Relaxed point defects in Tl2Ca2O5 (Cmc21)

Each is one defect in a periodic cell, named by the atoms that it adds and removes. Nearby atoms may have rearranged, and its site needn't be the most stable one. Unless it was free, the lattice is the bulk crystal's, which may come from another functional.

Tl in place of one O atom (Ca20O49Tl21, charge -2, atomic moments summing to 0.8 μB), loosely relaxed in r2SCAN:
90
Lattice="-8.4128 -5.622 0 8.4128 -5.622 0 0 0 13.4348" pbc="T T T"
Tl -5.065 -5.524 0.077
Tl -1.669 -5.499 0.052
Tl 1.673 -5.5 0.053
Tl 5.069 -5.523 0.074
O -3.353 -3.898 0.536
O 3.353 -3.899 0.536
O 0.001 -3.833 0.481
O -1.816 -9.564 0.909
O 1.817 -9.563 0.899
Ca -1.651 -2.444 1.444
Ca 1.653 -2.444 1.443
Ca 0.001 -8.122 1.463
Ca -3.419 -8.081 1.566
Ca 3.42 -8.08 1.568
O 0.002 -0.884 1.896
O -5.07 -6.495 1.975
O -1.697 -6.463 1.978
O 1.697 -6.464 1.981
O 5.072 -6.493 1.973
Ca -6.741 -5.259 3.226
Ca 6.741 -5.256 3.222
O -1.673 -3.729 3.296
O 1.672 -3.729 3.296
O 0.002 -9.308 3.353
Ca -3.346 -5.309 3.434
Ca -0.001 -5.315 3.415
Ca 3.345 -5.308 3.434
O -4.988 -3.741 3.37
O 4.987 -3.739 3.371
O -5.052 -6.641 4.725
O 5.05 -6.642 4.723
O -0.002 -1.032 4.668
O -1.693 -6.608 4.764
O 1.691 -6.608 4.765
Tl -3.383 -8.271 5.124
Tl -0.001 -8.263 5.115
Tl 3.381 -8.272 5.123
Tl -1.681 -2.646 5.087
Tl 1.678 -2.646 5.087
O -1.714 -9.798 5.909
O 1.712 -9.799 5.908
O -3.348 -4.201 5.933
O -0.001 -4.162 5.927
O 3.347 -4.201 5.932
Tl -0.001 -0.084 6.61
Tl -5.058 -5.725 6.673
Tl -1.667 -5.694 6.716
Tl 1.666 -5.694 6.717
Tl 5.056 -5.725 6.671
O -0.001 -7.417 7.108
O -3.396 -7.371 7.152
O 3.397 -7.371 7.151
O -1.697 -1.764 7.164
O 1.696 -1.765 7.163
Ca -1.781 -8.756 8.021
Ca 1.78 -8.756 8.02
Ca -3.36 -3.177 8.131
Ca 3.359 -3.176 8.129
Ca -0.001 -3.076 8.14
O -0.002 -10.382 8.576
O -5.037 -4.81 8.605
O 5.034 -4.811 8.604
O -1.659 -4.705 8.597
O 1.658 -4.703 8.595
O -1.574 -7.43 9.798
O 1.575 -7.426 9.792
O -4.916 -7.606 9.989
O 4.915 -7.606 9.991
O 0 -1.819 10.033
Ca -6.524 -6.071 10.144
Ca 6.525 -6.07 10.142
Ca -3.269 -5.973 10.097
Ca 3.27 -5.97 10.094
Ca 0 -5.801 10.095
Tl 0.003 -9.042 10.392
O -4.865 -4.781 11.481
O 4.871 -4.778 11.478
O -1.647 -4.612 11.459
O 1.652 -4.612 11.458
Tl -3.343 -3.054 11.845
Tl 3.347 -3.054 11.844
Tl 0.003 -2.923 11.861
Tl 1.952 -8.563 12.143
Tl -1.941 -8.562 12.151
O -1.814 -1.584 12.564
O 1.818 -1.579 12.563
O -3.419 -7.037 12.766
O 3.42 -7.035 12.776
O 0.002 -6.923 12.798
Tl 0 -11.076 13.277

Tl in place of one Ca atom (Ca19O50Tl21, charge +1), loosely relaxed in r2SCAN:
90
Lattice="-8.4128 -5.622 0 8.4128 -5.622 0 0 0 13.4348" pbc="T T T"
Tl -5.037 -5.51 -0.001
O 0.001 -3.823 0.449
O -1.656 -9.412 0.472
O 1.655 -9.412 0.472
O -3.363 -3.811 0.451
O 3.364 -3.812 0.452
Ca -3.375 -8.061 1.466
Ca 3.376 -8.06 1.465
Tl 0.001 -8.047 1.483
Ca -1.677 -2.433 1.457
Ca 1.678 -2.433 1.457
O -5.043 -6.416 1.91
O -1.638 -6.449 1.909
O 1.639 -6.448 1.909
O 5.044 -6.416 1.909
O 0 -0.792 1.903
O 0.002 -9.265 3.247
O -5.051 -3.698 3.314
O -1.684 -3.703 3.309
O 1.689 -3.703 3.309
O 5.055 -3.699 3.314
Ca -6.723 -5.293 3.439
Ca 6.728 -5.293 3.438
Ca -3.37 -5.283 3.485
Ca 0.003 -5.28 3.486
Ca 3.374 -5.283 3.482
O -5.054 -6.629 4.746
O 1.67 -6.65 4.75
O 5.054 -6.628 4.745
O 0 -1 4.737
O -1.672 -6.65 4.75
Tl -3.368 -8.3 5.139
Tl 3.368 -8.3 5.138
Tl -1.679 -2.676 5.132
Tl 1.679 -2.677 5.133
Tl -0.001 -8.282 5.157
O -1.658 -9.82 5.905
O 1.66 -9.82 5.904
O -3.366 -4.227 5.913
O 0.001 -4.22 5.919
O 3.368 -4.226 5.915
Tl -5.054 -5.75 6.715
Tl 5.056 -5.75 6.715
Tl -1.686 -5.75 6.716
Tl 1.687 -5.75 6.716
Tl 0.001 -0.128 6.711
O -3.364 -7.434 7.173
O 0.001 -7.414 7.208
O 3.366 -7.434 7.171
O -1.683 -1.812 7.166
O 1.685 -1.812 7.167
Ca -1.681 -8.81 8.175
Ca 1.682 -8.81 8.175
Ca -3.364 -3.191 8.164
Ca 0.001 -3.182 8.159
Ca 3.365 -3.191 8.164
O 0.001 -10.445 8.621
O -5.052 -4.824 8.623
O -1.682 -4.819 8.623
O 1.683 -4.82 8.622
O 5.052 -4.824 8.622
O -5.038 -7.551 10.032
O 5.039 -7.551 10.031
O -1.666 -7.541 10.045
O 1.668 -7.54 10.044
O 0 -1.926 10.027
Ca 0.001 -5.933 10.101
Ca -6.729 -5.961 10.151
Ca -3.362 -5.953 10.152
Ca 3.364 -5.952 10.152
Ca 6.731 -5.96 10.151
O 0.002 -10.222 11.474
O -5.051 -4.615 11.482
O -1.671 -4.618 11.458
O 1.675 -4.618 11.458
O 5.054 -4.615 11.481
Tl -1.689 -8.577 11.85
Tl 1.693 -8.576 11.849
Tl 0.001 -2.944 11.848
Tl -3.363 -2.945 11.851
Tl 3.366 -2.944 11.852
O -3.344 -7.03 12.669
O 3.346 -7.031 12.67
O -1.686 -1.409 12.65
O 1.688 -1.409 12.651
O 0.002 -7.079 12.795
Tl 0.001 -11.137 13.423
Tl -1.693 -5.476 13.43
Tl 1.695 -5.476 13.429
Tl 5.039 -5.511 13.433
